Relaxed structures from a DFT study of the bcc Ta(110) / MnP-type NiSi(010) junction

They can include metastable forms and reference structures, such as a clean host or a free molecule. Learned potentials proposed many of the starting structures, and made any amorphous part.

The stack (Ni44Si44Ta55), relaxed in r2SCAN under constraints:
143
Lattice="5.5253 0 0 0 15.4169 0 0 0 36" pbc="T T F"
Ta 1.507 0.701 6.5
Ta 4.521 2.102 6.5
Ta 2.009 3.504 6.5
Ta 5.023 4.905 6.5
Ta 2.511 6.307 6.5
Ta 0 7.708 6.5
Ta 3.014 9.11 6.5
Ta 0.502 10.511 6.5
Ta 3.516 11.913 6.5
Ta 1.005 13.315 6.5
Ta 4.018 14.716 6.5
Ta 0 0 8.833
Ta 3.014 1.402 8.833
Ta 0.502 2.803 8.833
Ta 3.516 4.205 8.833
Ta 1.005 5.606 8.833
Ta 4.018 7.008 8.833
Ta 1.507 8.409 8.833
Ta 4.521 9.811 8.833
Ta 2.009 11.212 8.833
Ta 5.023 12.614 8.833
Ta 2.511 14.015 8.833
Ta 4.544 2.09 11.133
Ta 5.499 7.719 11.147
Ta 2.982 9.117 11.129
Ta 0.493 10.525 11.138
Ta 1.517 0.691 11.16
Ta 2.035 3.493 11.151
Ta 5.033 4.894 11.156
Ta 2.501 6.303 11.159
Ta 3.516 11.919 11.166
Ta 1.005 13.329 11.187
Ta 4.025 14.718 11.176
Ta 0.588 2.812 13.442
Ta 1.435 8.406 13.436
Ta 4.463 9.818 13.446
Ta 3.058 1.389 13.454
Ta 3.566 4.206 13.49
Ta 0.988 5.607 13.492
Ta 3.942 6.999 13.461
Ta 1.97 11.216 13.45
Ta 5.045 12.635 13.513
Ta 0.026 15.399 13.512
Ta 2.534 14.001 13.572
Ta 4.635 2.096 15.664
Ta 5.28 7.701 15.736
Ta 3.539 11.864 15.746
Ta 1.562 0.724 15.796
Ta 2.255 3.544 15.816
Ta 2.881 9.117 15.783
Ta 0.463 10.477 15.778
Ta 5.14 4.866 15.893
Ta 2.31 6.373 15.867
Ta 3.983 14.678 15.947
Ta 1.068 13.291 15.972
Si 1.081 8.617 17.687
Si 5.261 0.774 17.784
Ni 3.038 1.436 17.777
Ni 0.856 2.7 17.805
Ni 4.35 9.818 17.803
Si 2.22 10.913 17.819
Ni 3.57 5.4 17.912
Si 3.605 7.65 17.935
Si 5.271 11.928 17.872
Si 4.237 3.304 17.987
Si 1.441 4.84 18.031
Ni 3.191 12.894 18.064
Si 2.011 14.793 18.11
Ni 0.159 6.598 18.235
Ni 5.257 14.096 18.374
Ni 0.684 10.154 19.37
Ni 2.821 8.96 19.74
Ni 2.855 3.802 19.823
Ni 2.234 6.347 19.84
Si 4.371 0.393 19.958
Ni 2.188 1.227 20.035
Si 0.698 2.936 20.017
Si 4.437 5.546 19.972
Si 0.68 7.948 19.995
Si 4.221 10.741 20.003
Si 0.806 13.288 20.072
Ni 2.276 11.667 20.175
Ni 2.934 14.137 20.167
Si 3.42 7.407 21.5
Ni 0.103 1.394 21.621
Si 3.447 2.305 21.563
Ni 4.98 3.974 21.604
Si 1.68 4.797 21.557
Ni 4.984 9.062 21.562
Si 1.698 9.925 21.581
Ni 0.181 11.632 21.65
Ni 0.136 6.49 21.671
Si 3.587 12.524 21.721
Ni 5.011 14.249 21.691
Si 1.626 15.146 21.688
Si 4.404 0.451 23.308
Ni 2.222 1.32 23.296
Si 0.712 3.005 23.286
Ni 2.907 3.861 23.291
Si 4.392 5.552 23.313
Ni 2.23 6.421 23.272
Si 0.725 8.134 23.278
Ni 2.914 8.967 23.268
Si 4.435 10.654 23.295
Ni 2.246 11.544 23.299
Si 0.746 13.248 23.315
Ni 2.923 14.155 23.31
Ni 0.153 1.374 24.966
Si 3.49 2.251 24.966
Ni 4.995 3.943 24.966
Si 1.658 4.821 24.966
Ni 0.153 6.513 24.966
Si 3.49 7.39 24.966
Ni 4.995 9.082 24.966
Si 1.658 9.96 24.966
Ni 0.153 11.652 24.966
Si 3.49 12.529 24.966
Ni 4.995 14.221 24.966
Si 1.658 15.098 24.966
Si 4.42 0.416 26.64
Ni 2.232 1.294 26.64
Si 0.728 2.986 26.64
Ni 2.916 3.863 26.64
Si 4.42 5.555 26.64
Ni 2.232 6.433 26.64
Si 0.728 8.125 26.64
Ni 2.916 9.002 26.64
Si 4.42 10.694 26.64
Ni 2.232 11.572 26.64
Si 0.728 13.264 26.64
Ni 2.916 14.141 26.64
Ni 0.153 1.374 28.314
Si 3.49 2.251 28.314
Ni 4.995 3.943 28.314
Si 1.658 4.821 28.314
Ni 0.153 6.513 28.314
Si 3.49 7.39 28.314
Ni 4.995 9.082 28.314
Si 1.658 9.96 28.314
Ni 0.153 11.652 28.314
Si 3.49 12.529 28.314
Ni 4.995 14.221 28.314
Si 1.658 15.098 28.314

The stack (Ni44Si44Ta55), relaxed in r2SCAN under constraints:
143
Lattice="5.5253 0 0 0 15.4169 0 0 0 36" pbc="T T F"
Ta 1.507 0.701 6.5
Ta 4.521 2.102 6.5
Ta 2.009 3.504 6.5
Ta 5.023 4.905 6.5
Ta 2.511 6.307 6.5
Ta 0 7.708 6.5
Ta 3.014 9.11 6.5
Ta 0.502 10.511 6.5
Ta 3.516 11.913 6.5
Ta 1.005 13.315 6.5
Ta 4.018 14.716 6.5
Ta 0 0 8.833
Ta 3.014 1.402 8.833
Ta 0.502 2.803 8.833
Ta 3.516 4.205 8.833
Ta 1.005 5.606 8.833
Ta 4.018 7.008 8.833
Ta 1.507 8.409 8.833
Ta 4.521 9.811 8.833
Ta 2.009 11.212 8.833
Ta 5.023 12.614 8.833
Ta 2.511 14.015 8.833
Ta 5.052 4.887 11.144
Ta 0.467 10.519 11.114
Ta 3.493 11.925 11.114
Ta 0.997 13.337 11.13
Ta 1.519 0.72 11.192
Ta 4.539 2.095 11.187
Ta 2.046 3.491 11.16
Ta 2.523 6.292 11.16
Ta 5.511 7.7 11.153
Ta 2.977 9.107 11.152
Ta 4.02 14.731 11.168
Ta 4.413 9.804 13.423
Ta 1.928 11.215 13.397
Ta 4.957 12.632 13.409
Ta 0.036 0.02 13.545
Ta 0.563 2.798 13.52
Ta 3.604 4.194 13.463
Ta 1.095 5.611 13.464
Ta 4.033 7.015 13.491
Ta 1.445 8.411 13.487
Ta 2.506 14.034 13.456
Ta 3.062 1.387 13.565
Ta 5.275 4.942 15.71
Ta 0.303 10.543 15.662
Ta 3.374 11.913 15.735
Ta 0.954 13.265 15.677
Ta 2.148 3.542 15.804
Ta 2.737 9.144 15.816
Ta 4.541 2.119 15.898
Ta 2.749 6.318 15.879
Ta 5.436 7.79 15.891
Ta 4.106 14.649 15.876
Ta 1.586 0.636 16.018
Si 3.947 4.182 17.694
Si 5.077 12.209 17.675
Ni 0.612 3.086 17.832
Ni 4.1 10.15 17.836
Ni 1.804 11.378 17.77
Si 2.471 13.612 17.75
Si 1.447 5.182 17.902
Ni 1.499 7.412 17.922
Si 3.625 7.957 18.013
Si 0.713 9.464 18.033
Ni 3.477 0.141 18.146
Si 5.518 0.959 18.057
Si 2.608 2.119 18.063
Ni 4.91 6.2 18.23
Ni 0.264 14.239 18.299
Ni 4.408 2.709 19.446
Ni 2.267 3.902 19.755
Ni 2.875 6.482 19.849
Ni 2.261 9.029 19.79
Si 0.76 12.466 19.84
Ni 2.947 11.612 19.925
Si 4.443 4.894 20.018
Si 0.677 7.279 19.981
Si 4.41 9.893 20.023
Ni 2.236 14.156 20.019
Si 0.891 2.117 20.131
Si 4.436 14.966 20.085
Ni 2.873 1.194 20.308
Si 1.702 5.454 21.528
Si 3.445 8.054 21.547
Si 1.71 10.565 21.519
Si 3.454 2.934 21.636
Ni 0.149 3.8 21.605
Ni 0.163 8.889 21.591
Ni 5.046 11.472 21.558
Si 3.479 13.117 21.593
Si 1.553 0.264 21.743
Ni 4.967 1.192 21.732
Ni 4.99 6.367 21.687
Ni 0.145 13.977 21.684
Ni 2.902 1.284 23.3
Si 0.729 2.185 23.321
Ni 2.221 3.891 23.291
Si 4.404 4.725 23.3
Ni 2.907 6.441 23.277
Si 0.748 7.314 23.315
Ni 2.237 9.002 23.283
Si 4.436 9.861 23.274
Ni 2.916 11.535 23.274
Si 0.726 12.377 23.294
Ni 2.223 14.08 23.309
Si 4.389 14.978 23.317
Si 1.652 0.319 24.968
Ni 4.989 1.196 24.968
Si 3.485 2.888 24.968
Ni 0.148 3.766 24.968
Si 1.652 5.458 24.968
Ni 4.989 6.335 24.968
Si 3.485 8.027 24.968
Ni 0.148 8.905 24.968
Si 1.652 10.597 24.968
Ni 4.989 11.474 24.968
Si 3.485 13.166 24.968
Ni 0.148 14.044 24.968
Ni 2.911 1.276 26.642
Si 0.722 2.154 26.642
Ni 2.227 3.846 26.642
Si 4.415 4.723 26.642
Ni 2.911 6.415 26.642
Si 0.722 7.293 26.642
Ni 2.227 8.985 26.642
Si 4.415 9.862 26.642
Ni 2.911 11.554 26.642
Si 0.722 12.432 26.642
Ni 2.227 14.124 26.642
Si 4.415 15.001 26.642
Si 1.652 0.319 28.316
Ni 4.989 1.196 28.316
Si 3.485 2.888 28.316
Ni 0.148 3.766 28.316
Si 1.652 5.458 28.316
Ni 4.989 6.335 28.316
Si 3.485 8.027 28.316
Ni 0.148 8.905 28.316
Si 1.652 10.597 28.316
Ni 4.989 11.474 28.316
Si 3.485 13.166 28.316
Ni 0.148 14.044 28.316

The stack (Ni44Si44Ta55), relaxed in r2SCAN under constraints:
143
Lattice="5.5253 0 0 0 15.4169 0 0 0 36" pbc="T T F"
Ta 1.507 0.701 6.5
Ta 4.521 2.102 6.5
Ta 2.009 3.504 6.5
Ta 5.023 4.905 6.5
Ta 2.511 6.307 6.5
Ta 0 7.708 6.5
Ta 3.014 9.11 6.5
Ta 0.502 10.511 6.5
Ta 3.516 11.913 6.5
Ta 1.005 13.315 6.5
Ta 4.018 14.716 6.5
Ta 0 0 8.833
Ta 3.014 1.402 8.833
Ta 0.502 2.803 8.833
Ta 3.516 4.205 8.833
Ta 1.005 5.606 8.833
Ta 4.018 7.008 8.833
Ta 1.507 8.409 8.833
Ta 4.521 9.811 8.833
Ta 2.009 11.212 8.833
Ta 5.023 12.614 8.833
Ta 2.511 14.015 8.833
Ta 1.494 0.713 11.132
Ta 4.519 2.112 11.14
Ta 3.026 9.098 11.14
Ta 0.521 10.499 11.144
Ta 2.013 3.51 11.16
Ta 5.024 4.907 11.186
Ta 2.504 6.312 11.19
Ta 5.518 7.707 11.153
Ta 3.527 11.904 11.156
Ta 1.001 13.318 11.156
Ta 4.004 14.719 11.154
Ta 2.994 1.407 13.426
Ta 4.555 9.803 13.435
Ta 5.472 15.403 13.442
Ta 0.507 2.828 13.457
Ta 3.518 4.227 13.52
Ta 0.983 5.623 13.542
Ta 4.009 7.001 13.519
Ta 1.514 8.404 13.47
Ta 2.067 11.213 13.451
Ta 5.049 12.612 13.481
Ta 2.485 14.006 13.496
Ta 1.41 0.71 15.68
Ta 4.518 2.056 15.741
Ta 0.685 10.527 15.716
Ta 3.029 9.105 15.785
Ta 3.717 11.861 15.836
Ta 3.811 14.687 15.834
Ta 2.154 3.532 15.86
Ta 5.085 4.908 15.897
Ta 2.361 6.355 15.905
Ta 5.468 7.765 15.851
Ta 0.938 13.349 15.888
Si 0.771 2.328 17.679
Si 4.738 9.717 17.655
Ni 5.184 0.164 17.835
Ni 2.872 1.38 17.768
Si 3.541 7.606 17.917
Si 2.514 10.703 17.902
Ni 2.542 12.89 17.924
Si 4.023 3.224 18.039
Ni 3.572 5.365 18.022
Si 4.691 13.364 18.014
Si 1.78 14.916 18.028
Si 1.418 4.77 18.076
Ni 1.286 8.894 18.074
Ni 0.217 6.659 18.18
Ni 0.439 11.583 18.263
Ni 0.164 3.243 19.622
Ni 3.333 9.246 19.672
Ni 3.958 11.787 19.812
Ni 3.348 14.387 19.822
Si 2.075 2.287 19.949
Si 1.619 7.546 19.891
Si 0.013 10.063 19.946
Ni 4.104 1.469 19.975
Si 5.453 5.357 19.993
Si 1.783 12.644 19.992
Si 0 15.176 20.022
Ni 3.82 6.813 20.078
Ni 3.365 4.148 20.175
Si 2.771 10.812 21.518
Si 4.524 13.375 21.538
Si 2.794 0.483 21.578
Ni 0.61 1.4 21.583
Si 4.487 8.383 21.567
Ni 1.211 9.164 21.631
Ni 0.528 11.688 21.616
Ni 1.244 14.233 21.618
Si 4.61 3.071 21.704
Ni 1.246 4.029 21.667
Si 2.629 5.786 21.655
Ni 0.48 6.681 21.731
Ni 3.999 1.493 23.293
Si 1.804 2.39 23.28
Ni 3.304 4.101 23.263
Si 5.479 4.984 23.297
Ni 3.962 6.699 23.305
Si 1.812 7.587 23.332
Ni 3.297 9.286 23.285
Si 5.476 10.122 23.306
Ni 3.976 11.819 23.264
Si 1.799 12.657 23.29
Ni 3.308 14.356 23.284
Si 5.505 15.227 23.275
Si 2.724 0.573 24.962
Ni 0.536 1.45 24.962
Si 4.557 3.142 24.962
Ni 1.22 4.02 24.962
Si 2.724 5.712 24.962
Ni 0.536 6.589 24.962
Si 4.557 8.281 24.962
Ni 1.22 9.159 24.962
Si 2.724 10.851 24.962
Ni 0.536 11.728 24.962
Si 4.557 13.42 24.962
Ni 1.22 14.298 24.962
Ni 3.982 1.53 26.636
Si 1.794 2.408 26.636
Ni 3.299 4.1 26.636
Si 5.487 4.977 26.636
Ni 3.982 6.669 26.636
Si 1.794 7.547 26.636
Ni 3.299 9.239 26.636
Si 5.487 10.116 26.636
Ni 3.982 11.808 26.636
Si 1.794 12.686 26.636
Ni 3.299 14.378 26.636
Si 5.487 15.255 26.636
Si 2.724 0.573 28.311
Ni 0.536 1.45 28.311
Si 4.557 3.142 28.311
Ni 1.22 4.02 28.311
Si 2.724 5.712 28.311
Ni 0.536 6.589 28.311
Si 4.557 8.281 28.311
Ni 1.22 9.159 28.311
Si 2.724 10.851 28.311
Ni 0.536 11.728 28.311
Si 4.557 13.42 28.311
Ni 1.22 14.298 28.311

The stack (Ni43Si43Ta55), relaxed in r2SCAN under constraints:
141
Lattice="5.5253 0 0 0 15.4169 0 0 0 36" pbc="T T F"
Ta 1.507 0.701 6.5
Ta 4.521 2.102 6.5
Ta 2.009 3.504 6.5
Ta 5.023 4.905 6.5
Ta 2.511 6.307 6.5
Ta 0 7.708 6.5
Ta 3.014 9.11 6.5
Ta 0.502 10.511 6.5
Ta 3.516 11.913 6.5
Ta 1.005 13.315 6.5
Ta 4.018 14.716 6.5
Ta 0 0 8.833
Ta 3.014 1.402 8.833
Ta 0.502 2.803 8.833
Ta 3.516 4.205 8.833
Ta 1.005 5.606 8.833
Ta 4.018 7.008 8.833
Ta 1.507 8.409 8.833
Ta 4.521 9.811 8.833
Ta 2.009 11.212 8.833
Ta 5.023 12.614 8.833
Ta 2.511 14.015 8.833
Ta 2.528 6.279 11.142
Ta 3.006 9.095 11.138
Ta 0.482 10.519 11.13
Ta 3.493 11.934 11.109
Ta 0.998 13.343 11.124
Ta 1.511 0.718 11.198
Ta 4.528 2.109 11.204
Ta 2.009 3.487 11.18
Ta 5.035 4.885 11.159
Ta 0.011 7.687 11.152
Ta 4.023 14.749 11.167
Ta 4.466 9.809 13.416
Ta 1.931 11.214 13.395
Ta 4.965 12.623 13.39
Ta 0.02 0.018 13.531
Ta 3.526 4.206 13.511
Ta 1.051 5.602 13.458
Ta 4.076 7.01 13.46
Ta 1.503 8.401 13.473
Ta 2.515 14.036 13.453
Ta 3.033 1.42 13.605
Ta 0.505 2.799 13.574
Ta 5.087 4.968 15.739
Ta 0.284 10.524 15.712
Ta 3.33 11.873 15.683
Ta 0.944 13.263 15.705
Ta 2.673 6.361 15.764
Ta 2.963 9.144 15.777
Ta 4.086 14.62 15.796
Ta 1.618 0.658 15.944
Ta 2.016 3.599 15.893
Ta 0.15 7.76 15.852
Ta 4.437 2.148 16.064
Ni 1.193 5.805 17.722
Ni 1.486 11.601 17.743
Si 4.806 12.232 17.787
Ni 2.843 13.652 17.826
Ni 3.482 4.634 17.939
Si 1.171 9.352 17.908
Si 0.277 3.747 17.958
Si 4.606 6.593 17.96
Si 0.751 14.438 17.964
Si 3.54 0.433 18.106
Si 0.331 1.372 18.051
Ni 2.672 7.72 18.106
Ni 3.573 10.245 18.056
Ni 2.429 2.401 18.199
Ni 0.621 7.704 19.608
Si 2.241 5.978 19.693
Si 4.032 8.644 19.662
Ni 0.033 10.363 19.692
Ni 0.68 12.957 19.747
Si 3.846 3.425 19.822
Ni 5.422 5.139 19.795
Si 2.239 11.2 19.788
Si 3.969 13.803 19.778
Ni 5.48 0.068 19.901
Si 2.141 0.998 20.037
Ni 0.566 2.626 19.992
Si 1.226 9.327 21.337
Si 4.954 6.816 21.376
Ni 2.756 7.662 21.363
Ni 3.461 10.224 21.422
Si 4.972 11.923 21.393
Si 4.826 1.665 21.544
Si 1.219 4.308 21.46
Ni 3.41 5.125 21.464
Ni 2.768 12.777 21.451
Si 1.263 14.467 21.471
Ni 2.681 2.58 21.606
Ni 3.437 15.334 21.575
Ni 5.502 0.025 23.147
Ni 0.641 2.641 23.143
Ni 5.504 5.231 23.138
Si 2.168 6.099 23.122
Ni 0.653 7.774 23.093
Si 3.986 8.618 23.087
Ni 0.001 10.308 23.083
Si 2.183 11.166 23.106
Ni 0.676 12.865 23.122
Si 4.025 13.714 23.142
Si 2.123 0.911 23.174
Si 4.019 3.536 23.167
Si 4.931 1.656 24.795
Ni 2.743 2.533 24.795
Si 1.238 4.225 24.795
Ni 3.426 5.103 24.795
Si 4.931 6.795 24.795
Ni 2.743 7.672 24.795
Si 1.238 9.364 24.795
Ni 3.426 10.242 24.795
Si 4.931 11.934 24.795
Ni 2.743 12.811 24.795
Si 1.238 14.503 24.795
Ni 3.426 15.381 24.795
Ni 5.505 0.044 26.469
Si 2.168 0.921 26.469
Ni 0.664 2.613 26.469
Si 4.001 3.491 26.469
Ni 5.505 5.183 26.469
Si 2.168 6.06 26.469
Ni 0.664 7.752 26.469
Si 4.001 8.63 26.469
Ni 5.505 10.322 26.469
Si 2.168 11.199 26.469
Ni 0.664 12.891 26.469
Si 4.001 13.769 26.469
Si 4.931 1.656 28.143
Ni 2.743 2.533 28.143
Si 1.238 4.225 28.143
Ni 3.426 5.103 28.143
Si 4.931 6.795 28.143
Ni 2.743 7.672 28.143
Si 1.238 9.364 28.143
Ni 3.426 10.242 28.143
Si 4.931 11.934 28.143
Ni 2.743 12.811 28.143
Si 1.238 14.503 28.143
Ni 3.426 15.381 28.143

The stack (Ni42Si42Ta55), relaxed in r2SCAN under constraints:
139
Lattice="5.5253 0 0 0 15.4169 0 0 0 36" pbc="T T F"
Ta 1.507 0.701 6.5
Ta 4.521 2.102 6.5
Ta 2.009 3.504 6.5
Ta 5.023 4.905 6.5
Ta 2.511 6.307 6.5
Ta 0 7.708 6.5
Ta 3.014 9.11 6.5
Ta 0.502 10.511 6.5
Ta 3.516 11.913 6.5
Ta 1.005 13.315 6.5
Ta 4.018 14.716 6.5
Ta 0 0 8.833
Ta 3.014 1.402 8.833
Ta 0.502 2.803 8.833
Ta 3.516 4.205 8.833
Ta 1.005 5.606 8.833
Ta 4.018 7.008 8.833
Ta 1.507 8.409 8.833
Ta 4.521 9.811 8.833
Ta 2.009 11.212 8.833
Ta 5.023 12.614 8.833
Ta 2.511 14.015 8.833
Ta 4.523 2.068 11.119
Ta 2.029 3.489 11.12
Ta 5.045 4.904 11.121
Ta 2.527 6.317 11.136
Ta 0.006 7.733 11.144
Ta 3.01 9.135 11.145
Ta 1.5 0.673 11.153
Ta 0.483 10.544 11.152
Ta 3.499 11.928 11.19
Ta 0.985 13.32 11.211
Ta 3.993 14.698 11.198
Ta 3.011 1.367 13.434
Ta 0.546 2.795 13.391
Ta 3.581 4.205 13.384
Ta 1.09 5.631 13.432
Ta 1.499 8.444 13.44
Ta 4.033 7.003 13.455
Ta 4.472 9.827 13.469
Ta 1.965 11.241 13.497
Ta 5.481 15.397 13.533
Ta 4.975 12.634 13.623
Ta 2.44 14.002 13.599
Ta 2.134 3.481 15.638
Ta 4.62 2.152 15.67
Ta 5.229 4.892 15.671
Ta 5.511 7.691 15.692
Ta 0.434 10.504 15.748
Ta 1.454 0.752 15.827
Ta 2.892 9.066 15.753
Ta 2.662 6.273 15.855
Ta 3.419 11.854 15.867
Ta 3.861 14.753 15.903
Ta 0.827 13.332 16.093
Ni 3.789 4.149 17.575
Si 3.148 1.838 17.713
Ni 0.531 2.967 17.786
Ni 5.252 0.49 17.946
Si 1.675 4.904 17.915
Si 3.904 7.874 17.868
Si 2.057 10.507 17.881
Ni 5.302 6.134 17.98
Ni 0.632 8.686 17.964
Si 4.118 13.104 18.044
Ni 5.354 11.247 18.076
Si 1.876 15.02 18.107
Ni 3.253 6.023 19.443
Si 4.862 4.292 19.517
Si 1.155 6.99 19.532
Si 0.998 1.63 19.574
Ni 2.531 3.342 19.569
Ni 2.651 8.716 19.589
Si 4.813 9.563 19.593
Ni 3.301 11.295 19.631
Si 1.112 12.201 19.624
Ni 3.244 0.829 19.743
Ni 2.677 13.774 19.802
Si 4.852 14.643 19.783
Si 3.85 2.545 21.248
Si 2.077 5.069 21.183
Ni 5.395 5.956 21.18
Si 3.872 7.629 21.196
Ni 0.52 3.388 21.257
Ni 0.555 8.546 21.253
Si 2.06 10.259 21.262
Ni 5.403 11.095 21.302
Ni 5.351 0.846 21.394
Si 3.921 12.778 21.389
Ni 0.556 13.656 21.406
Si 1.999 15.376 21.386
Ni 2.627 3.508 22.946
Si 4.819 4.374 22.931
Ni 3.292 6.047 22.92
Si 1.101 6.906 22.906
Ni 2.636 8.595 22.92
Si 4.823 9.463 22.943
Ni 3.301 0.944 22.988
Si 1.129 1.825 22.984
Ni 3.319 11.154 22.977
Si 1.14 12.023 22.982
Ni 2.607 13.749 23.002
Si 4.771 14.635 23.013
Ni 5.385 0.826 24.629
Si 3.881 2.518 24.629
Ni 0.544 3.395 24.629
Si 2.048 5.087 24.629
Ni 5.385 5.965 24.629
Si 3.881 7.657 24.629
Ni 0.544 8.534 24.629
Si 2.048 10.226 24.629
Ni 5.385 11.104 24.629
Si 3.881 12.796 24.629
Ni 0.544 13.673 24.629
Si 2.048 15.365 24.629
Ni 3.307 0.906 26.303
Si 1.118 1.783 26.303
Ni 2.623 3.475 26.303
Si 4.811 4.353 26.303
Ni 3.307 6.045 26.303
Si 1.118 6.922 26.303
Ni 2.623 8.614 26.303
Si 4.811 9.492 26.303
Ni 3.307 11.184 26.303
Si 1.118 12.061 26.303
Ni 2.623 13.753 26.303
Si 4.811 14.631 26.303
Ni 5.385 0.826 27.977
Si 3.881 2.518 27.977
Ni 0.544 3.395 27.977
Si 2.048 5.087 27.977
Ni 5.385 5.965 27.977
Si 3.881 7.657 27.977
Ni 0.544 8.534 27.977
Si 2.048 10.226 27.977
Ni 5.385 11.104 27.977
Si 3.881 12.796 27.977
Ni 0.544 13.673 27.977
Si 2.048 15.365 27.977

The stack (Ni45Si45Ta55), relaxed in r2SCAN under constraints:
145
Lattice="5.5253 0 0 0 15.4169 0 0 0 36" pbc="T T F"
Ta 1.507 0.701 6.5
Ta 4.521 2.102 6.5
Ta 2.009 3.504 6.5
Ta 5.023 4.905 6.5
Ta 2.511 6.307 6.5
Ta 0 7.708 6.5
Ta 3.014 9.11 6.5
Ta 0.502 10.511 6.5
Ta 3.516 11.913 6.5
Ta 1.005 13.315 6.5
Ta 4.018 14.716 6.5
Ta 0 0 8.833
Ta 3.014 1.402 8.833
Ta 0.502 2.803 8.833
Ta 3.516 4.205 8.833
Ta 1.005 5.606 8.833
Ta 4.018 7.008 8.833
Ta 1.507 8.409 8.833
Ta 4.521 9.811 8.833
Ta 2.009 11.212 8.833
Ta 5.023 12.614 8.833
Ta 2.511 14.015 8.833
Ta 1.502 0.716 11.145
Ta 4.528 2.108 11.149
Ta 5.518 7.696 11.149
Ta 3.007 9.099 11.144
Ta 0.511 10.501 11.141
Ta 1.004 13.321 11.148
Ta 4.016 14.727 11.149
Ta 2.026 3.508 11.176
Ta 5.03 4.893 11.18
Ta 2.506 6.295 11.174
Ta 3.52 11.9 11.16
Ta 1.482 8.385 13.433
Ta 4.54 9.791 13.446
Ta 2.536 14.032 13.448
Ta 5.523 0.003 13.474
Ta 3.015 1.424 13.461
Ta 0.544 2.832 13.484
Ta 0.987 5.598 13.546
Ta 3.967 6.981 13.48
Ta 2.022 11.208 13.477
Ta 5.011 12.59 13.455
Ta 3.542 4.213 13.557
Ta 4.559 2.127 15.735
Ta 5.363 7.671 15.732
Ta 0.999 13.339 15.681
Ta 1.46 0.743 15.779
Ta 3.034 9.089 15.774
Ta 0.602 10.464 15.788
Ta 3.952 14.764 15.814
Ta 2.166 3.525 15.91
Ta 2.336 6.333 15.944
Ta 3.567 11.903 15.859
Ta 5.094 4.867 15.994
Si 1.3 8.51 17.6
Si 5.097 0.7 17.819
Ni 2.907 1.314 17.811
Ni 0.737 2.663 17.923
Si 5.25 11.629 17.887
Ni 1.77 12.338 17.877
Si 2.088 14.651 17.916
Si 3.596 7.55 17.982
Ni 4.753 9.4 18.031
Si 2.735 10.423 18.008
Ni 5.47 13.915 17.966
Si 4.037 3.206 18.143
Ni 3.599 5.361 18.056
Si 1.453 4.822 18.185
Ni 0.226 6.663 18.307
Si 3.634 13.034 18.783
Ni 0.921 10.306 19.474
Ni 0.784 0.152 19.668
Ni 2.356 6.613 19.926
Si 0.726 8.153 20.036
Ni 3.011 9.13 19.996
Si 0.77 13.352 20.042
Si 0.785 3.331 20.109
Ni 2.994 4.146 20.141
Si 4.587 5.773 20.09
Si 4.283 0.76 20.196
Ni 2.343 1.74 20.236
Si 4.417 10.889 20.19
Ni 2.429 11.902 20.355
Ni 2.891 14.441 20.374
Si 3.538 7.609 21.676
Ni 5.113 9.288 21.72
Ni 0.228 1.739 21.772
Si 3.596 2.637 21.816
Ni 5.13 4.289 21.796
Si 1.799 5.128 21.781
Ni 0.243 6.785 21.822
Si 1.81 10.149 21.754
Ni 0.297 11.89 21.785
Ni 5.075 14.538 21.778
Si 1.682 0.059 21.908
Si 3.693 12.809 21.901
Si 0.829 13.542 23.443
Si 4.537 0.722 23.457
Ni 2.338 1.615 23.482
Si 0.837 3.3 23.465
Ni 3.036 4.165 23.496
Si 4.517 5.856 23.488
Ni 2.344 6.712 23.46
Si 0.833 8.409 23.453
Ni 3.027 9.244 23.452
Si 4.554 10.921 23.454
Ni 2.351 11.829 23.461
Ni 3.019 14.445 23.464
Ni 0.265 1.662 25.139
Si 3.602 2.539 25.139
Ni 5.106 4.231 25.139
Si 1.769 5.109 25.139
Ni 0.265 6.801 25.139
Si 3.602 7.678 25.139
Ni 5.106 9.37 25.139
Si 1.769 10.248 25.139
Ni 0.265 11.94 25.139
Si 3.602 12.817 25.139
Ni 5.106 14.509 25.139
Si 1.769 15.387 25.139
Si 4.532 0.705 26.813
Ni 2.343 1.582 26.813
Si 0.839 3.274 26.813
Ni 3.027 4.152 26.813
Si 4.532 5.844 26.813
Ni 2.343 6.721 26.813
Si 0.839 8.413 26.813
Ni 3.027 9.29 26.813
Si 4.532 10.982 26.813
Ni 2.343 11.86 26.813
Si 0.839 13.552 26.813
Ni 3.027 14.429 26.813
Ni 0.265 1.662 28.487
Si 3.602 2.539 28.487
Ni 5.106 4.231 28.487
Si 1.769 5.109 28.487
Ni 0.265 6.801 28.487
Si 3.602 7.678 28.487
Ni 5.106 9.37 28.487
Si 1.769 10.248 28.487
Ni 0.265 11.94 28.487
Si 3.602 12.817 28.487
Ni 5.106 14.509 28.487
Si 1.769 15.387 28.487

One of the parted halves (Ta55), relaxed in r2SCAN with the first 22 atoms held:
55
Lattice="5.5253 0 0 0 15.4169 0 0 0 36" pbc="T T F"
Ta 1.507 0.701 6.5
Ta 4.521 2.102 6.5
Ta 2.009 3.504 6.5
Ta 5.023 4.905 6.5
Ta 2.511 6.307 6.5
Ta 0 7.708 6.5
Ta 3.014 9.11 6.5
Ta 0.502 10.511 6.5
Ta 3.516 11.913 6.5
Ta 1.005 13.315 6.5
Ta 4.018 14.716 6.5
Ta 0 0 8.833
Ta 3.014 1.402 8.833
Ta 0.502 2.803 8.833
Ta 3.516 4.205 8.833
Ta 1.005 5.606 8.833
Ta 4.018 7.008 8.833
Ta 1.507 8.409 8.833
Ta 4.521 9.811 8.833
Ta 2.009 11.212 8.833
Ta 5.023 12.614 8.833
Ta 2.511 14.015 8.833
Ta 1.507 0.7 11.147
Ta 4.521 2.103 11.147
Ta 2.009 3.504 11.146
Ta 5.023 4.906 11.146
Ta 2.512 6.307 11.147
Ta 0 7.708 11.147
Ta 3.014 9.11 11.147
Ta 0.502 10.511 11.147
Ta 3.516 11.913 11.147
Ta 1.005 13.315 11.146
Ta 4.018 14.716 11.146
Ta 0 0 13.479
Ta 3.014 1.402 13.478
Ta 0.502 2.803 13.478
Ta 3.516 4.204 13.478
Ta 1.005 5.606 13.478
Ta 4.019 7.007 13.478
Ta 1.507 8.409 13.479
Ta 4.52 9.811 13.48
Ta 2.009 11.212 13.478
Ta 5.022 12.614 13.478
Ta 2.511 14.016 13.479
Ta 1.509 0.701 15.707
Ta 4.521 2.102 15.707
Ta 2.007 3.504 15.707
Ta 5.023 4.905 15.707
Ta 2.514 6.307 15.707
Ta 0 7.708 15.708
Ta 3.012 9.109 15.708
Ta 0.503 10.511 15.707
Ta 3.515 11.913 15.707
Ta 1.002 13.315 15.708
Ta 4.018 14.716 15.708
